Relaxed structures from a DFT study of interstitial F in amorphous Ga-Zn oxide (Ga:Zn = 2:1)

They can include metastable forms and reference structures, such as a clean host or a free molecule. Learned potentials proposed many of the starting structures, and made any amorphous part.

A periodic cell (FGa48O96Zn24, charge -1), relaxed in r2SCAN:
169
Lattice="12.6909 0 0 0 12.6909 0 0 0 12.6909" pbc="T T T"
Ga 10.608 2.057 0.04
Ga 10.414 11.529 0.126
O 11.613 0.342 0.317
O 3.396 6.255 0.331
O 5.385 9.252 0.312
O 8.22 9.91 0.298
Ga 5.582 3.138 0.429
Ga 7.741 0.755 0.471
Ga 7.542 5.585 0.601
O 7.338 7.388 0.609
Zn 0.995 10.407 0.555
Ga 8.967 8.268 0.685
Ga 2.299 2.689 0.783
O 1.167 4.159 0.785
O 3.587 11.971 0.916
O 8.986 1.959 1.004
O 2.591 9.157 0.991
Ga 4.11 10.24 1.162
O 12.357 8.912 1.315
O 11.577 5.772 1.526
O 11.388 2.625 1.72
O 10.089 10.763 1.79
O 1.546 1.384 1.862
Ga 12.379 4.128 1.888
Ga 0.236 7.186 1.861
Zn 5.923 8.141 1.932
O 7.212 12.321 1.876
Ga 3.266 5.711 2.054
Ga 8.175 10.705 2.118
O 0.619 11.541 2.224
Ga 12.479 0.572 2.339
O 6.053 3.185 2.255
O 8.075 5.409 2.341
Ga 2.818 0.139 2.407
O 9.688 8.104 2.352
O 3.24 3.958 2.605
O 1.838 6.737 2.678
Ga 11.134 9.233 2.681
O 4.338 1.137 2.828
Zn 9.721 2.021 2.794
O 4.628 6.898 2.797
O 7.123 9.336 2.887
Zn 2.983 8.394 2.962
O 4.355 9.851 2.956
O 10.717 0.416 3.052
Zn 5.944 0.113 3.219
Ga 7.312 4.059 3.273
Ga 4.509 2.907 3.356
O 0.058 4.196 3.649
Zn 9.045 6.683 3.554
O 12.039 7.593 3.634
O 8.506 2.85 3.996
Ga 0.945 10.862 4.002
O 8.63 11.023 4.029
O 2.56 11.941 3.986
O 11.601 10.365 4.125
O 0.347 1.002 4.191
O 1.636 9.14 4.172
Ga 10.307 11.751 4.177
O 10.035 5.317 4.476
Zn 11.832 5.745 4.521
Zn 5.209 6.233 4.482
Ga 7.771 9.463 4.611
Zn 4.081 10.881 4.618
Ga 12.651 2.696 4.662
O 6.63 4.938 4.727
O 5.144 2.807 5.039
O 8.477 7.841 5.048
Ga 0.582 7.934 5.043
O 5.562 12.29 5.039
Ga 9.476 3.813 5.28
O 10.933 2.659 5.462
O 3.563 5.405 5.473
Zn 1.605 0.395 5.647
O 0.686 6.182 5.617
O 1.177 3.142 5.94
Ga 1.904 4.854 5.945
O 0.842 11.227 5.888
O 10.474 12.293 5.954
Zn 4.806 1.264 6.114
O 5.373 7.262 6.138
O 6.679 9.868 6.064
Ga 6.469 3.71 6.192
O 3.708 9.842 6.188
Zn 11.771 10.36 6.348
O 12.653 8.638 6.649
Ga 6.413 11.648 6.582
O 3.135 0.705 6.698
Ga 10.922 1.254 6.653
O 8.386 4.054 6.71
Ga 5.184 8.961 6.735
O 9.727 9.736 6.656
Ga 9.176 7.988 6.753
Ga 4.366 5.987 7.037
O 6.481 2.035 7.083
O 10.499 6.748 7.141
Zn 2.033 10.234 7.135
O 8 12.386 7.056
O 12.685 1.107 7.239
O 5.591 4.707 7.523
Ga 9.514 11.377 7.49
O 2.047 4.486 7.78
Ga 0.942 2.88 7.879
Zn 9.007 5.43 7.885
Ga 7.894 1.371 8.017
Ga 11.919 7.629 8.027
O 5.267 11.616 7.976
O 9.757 1.5 8.058
O 8.069 7.256 8.115
O 11.467 11.236 8.156
O 3.327 6.794 8.293
Zn 3.081 0.544 8.593
O 11.991 3.426 8.579
O 5.329 8.706 8.601
Ga 0.056 12.514 8.581
O 1.974 9.154 8.735
O 1.68 11.729 8.813
Ga 1.956 5.805 9.032
O 0.244 6.443 8.982
O 1.927 1.998 9.13
Ga 5.953 4.354 9.315
Ga 6.644 7.557 9.252
Ga 3.575 8.45 9.34
O 9.085 11.033 9.29
O 7.621 3.66 9.531
Zn 11.68 5.04 9.508
O 11.034 8.418 9.486
Zn 10.976 2.101 9.569
O 7.337 0.787 9.679
O 9.731 5.508 9.713
Ga 5.038 11.306 9.733
Zn 10.843 10.338 9.795
O 4.791 3.181 10.043
O 5.842 6.076 9.994
O 12.019 0.523 10.11
Zn 9.426 7.528 10.123
Ga 1.838 10.423 10.22
O 4.252 0.257 10.255
O 3.731 10.199 10.383
Ga 8.061 11.979 10.416
Zn 5.761 1.589 10.464
Zn 2.9 2.965 10.522
O 2.096 4.837 10.618
O 7.612 8.321 10.626
Ga 8.909 4.105 10.702
O 3.483 7.471 10.867
O 6.512 11.017 10.858
O 9.877 2.594 11.087
O 1.154 9.159 11.433
O 11.884 5.057 11.457
Ga 0.37 0.664 11.621
Zn 4.674 6.001 11.607
O 11.185 10.397 11.66
O 1.377 11.725 11.693
Zn 12.015 8.598 11.828
Zn 3.16 0.03 11.851
O 1.974 1.625 11.883
F 12.298 2.483 11.892
Ga 6.803 9.458 11.862
Ga 0.96 5.23 11.975
O 10.223 7.58 12.147
O 8.875 12.404 12.059
Ga 2.417 7.872 12.303
O 6.346 1.624 12.383
O 9.046 4.98 12.373
O 6.124 4.789 12.514
Ga 10.695 5.829 12.573
O 3.854 3.095 12.678
O 0.784 6.939 12.661

A periodic cell (FGa48O96Zn24, charge -1), relaxed in HSE06:
169
Lattice="12.6909 0 0 0 12.6909 0 0 0 12.6909" pbc="T T T"
Ga 10.616 2.045 0.037
O 3.855 3.047 0.062
Ga 10.405 11.526 0.118
O 11.607 0.331 0.298
O 3.401 6.264 0.344
O 5.396 9.272 0.316
O 8.22 9.902 0.302
Ga 7.743 0.75 0.47
Ga 5.583 3.13 0.455
Ga 7.545 5.578 0.616
O 7.342 7.378 0.618
Zn 1.01 10.41 0.559
Ga 2.25 2.64 0.705
Ga 8.962 8.263 0.69
O 1.175 4.14 0.777
O 3.593 11.98 0.912
O 9 1.936 0.998
O 2.602 9.171 0.988
Ga 4.118 10.252 1.163
O 12.354 8.909 1.31
O 11.598 5.764 1.518
O 11.392 2.623 1.705
O 1.543 1.353 1.82
O 10.084 10.765 1.781
Ga 12.388 4.117 1.878
Ga 0.243 7.189 1.857
Zn 5.927 8.152 1.932
O 7.22 12.325 1.878
Ga 3.28 5.737 2.07
Ga 8.175 10.708 2.116
O 0.598 11.525 2.231
Ga 12.487 0.556 2.345
O 6.068 3.169 2.273
Ga 2.839 0.153 2.404
O 8.069 5.405 2.353
O 9.691 8.105 2.351
O 3.275 4.036 2.702
O 1.841 6.759 2.669
Ga 11.133 9.234 2.673
Zn 9.729 2.017 2.786
O 4.629 6.931 2.819
O 4.338 1.151 2.854
O 7.131 9.342 2.885
Zn 2.992 8.412 2.968
O 4.359 9.876 2.951
O 10.733 0.415 3.061
Zn 5.956 0.139 3.225
Ga 7.312 4.058 3.289
Ga 4.515 2.927 3.368
O 0.044 4.182 3.638
Zn 9.044 6.683 3.563
O 12.044 7.597 3.623
O 8.524 2.861 3.992
Ga 0.947 10.855 3.998
O 8.636 11.02 4.024
O 2.556 11.939 3.966
O 11.594 10.358 4.119
O 0.372 1.021 4.171
O 1.635 9.139 4.179
Ga 10.308 11.745 4.171
O 10.039 5.324 4.494
Zn 11.84 5.744 4.486
Zn 5.186 6.223 4.501
Ga 7.773 9.466 4.605
Zn 4.082 10.893 4.619
Ga 12.647 2.697 4.664
O 6.621 4.934 4.734
O 5.163 2.806 5.044
Ga 0.576 7.932 5.036
O 5.575 12.288 5.039
O 8.471 7.849 5.05
Ga 9.479 3.817 5.283
O 10.932 2.654 5.46
O 3.563 5.403 5.514
Zn 1.615 0.387 5.63
O 0.69 6.181 5.594
O 1.167 3.151 5.938
Ga 1.9 4.859 5.947
O 0.843 11.222 5.879
O 10.466 12.291 5.945
Zn 4.815 1.264 6.106
O 6.674 9.862 6.052
Ga 6.469 3.713 6.206
O 5.358 7.26 6.156
O 3.719 9.843 6.185
Zn 11.769 10.352 6.342
Ga 10.911 1.247 6.643
O 12.641 8.626 6.642
Ga 6.416 11.634 6.574
O 3.146 0.686 6.682
O 8.387 4.061 6.707
Ga 5.187 8.96 6.74
O 9.719 9.733 6.659
Ga 9.161 7.991 6.756
O 7.998 12.373 7.048
O 6.488 2.036 7.088
Ga 4.369 5.987 7.065
O 10.478 6.754 7.144
Zn 2.046 10.231 7.129
O 12.668 1.105 7.23
O 5.59 4.702 7.543
Ga 9.514 11.373 7.481
O 2.01 4.494 7.779
Ga 0.915 2.885 7.863
Zn 9.003 5.441 7.887
Ga 7.889 1.347 8.008
O 9.747 1.494 8.043
Ga 11.899 7.628 8.019
O 5.285 11.591 7.973
O 8.056 7.26 8.114
O 11.461 11.235 8.144
O 3.328 6.778 8.326
Zn 3.067 0.532 8.576
O 11.979 3.424 8.582
O 5.325 8.695 8.602
Ga 0.049 12.508 8.562
O 1.993 9.154 8.735
O 1.666 11.721 8.814
Ga 1.932 5.808 9.027
O 0.226 6.447 8.972
O 1.927 2.001 9.081
Ga 5.95 4.36 9.335
Ga 6.644 7.56 9.26
O 9.084 11.052 9.281
Ga 3.58 8.445 9.352
Zn 11.677 5.038 9.518
O 11.014 8.419 9.468
Zn 10.961 2.088 9.558
O 7.607 3.668 9.575
O 7.333 0.786 9.674
O 9.726 5.503 9.721
Ga 5.042 11.308 9.727
Zn 10.827 10.33 9.783
O 5.847 6.081 10.005
O 12.023 0.52 10.09
O 4.785 3.194 10.069
Zn 9.426 7.521 10.134
O 4.258 0.257 10.24
Ga 1.844 10.414 10.216
O 3.733 10.211 10.378
Ga 8.056 11.982 10.41
Zn 5.762 1.596 10.476
Zn 2.883 2.979 10.456
O 2.081 4.847 10.614
O 7.608 8.321 10.633
Ga 8.912 4.107 10.716
O 6.516 11.012 10.846
O 3.508 7.498 10.893
O 9.892 2.605 11.092
O 1.159 9.161 11.434
O 11.89 5.063 11.466
Ga 0.361 0.641 11.603
Zn 4.688 6.018 11.627
O 11.173 10.401 11.65
O 1.377 11.722 11.689
Zn 3.162 0.02 11.835
O 1.969 1.615 11.818
F 12.308 2.466 11.893
Zn 12.015 8.617 11.854
Ga 6.808 9.468 11.863
Ga 0.963 5.235 11.984
O 8.864 12.393 12.055
O 10.223 7.575 12.158
Ga 2.424 7.878 12.314
O 6.359 1.632 12.391
O 9.049 4.985 12.383
O 6.118 4.784 12.55
Ga 10.699 5.829 12.578
O 0.797 6.941 12.664
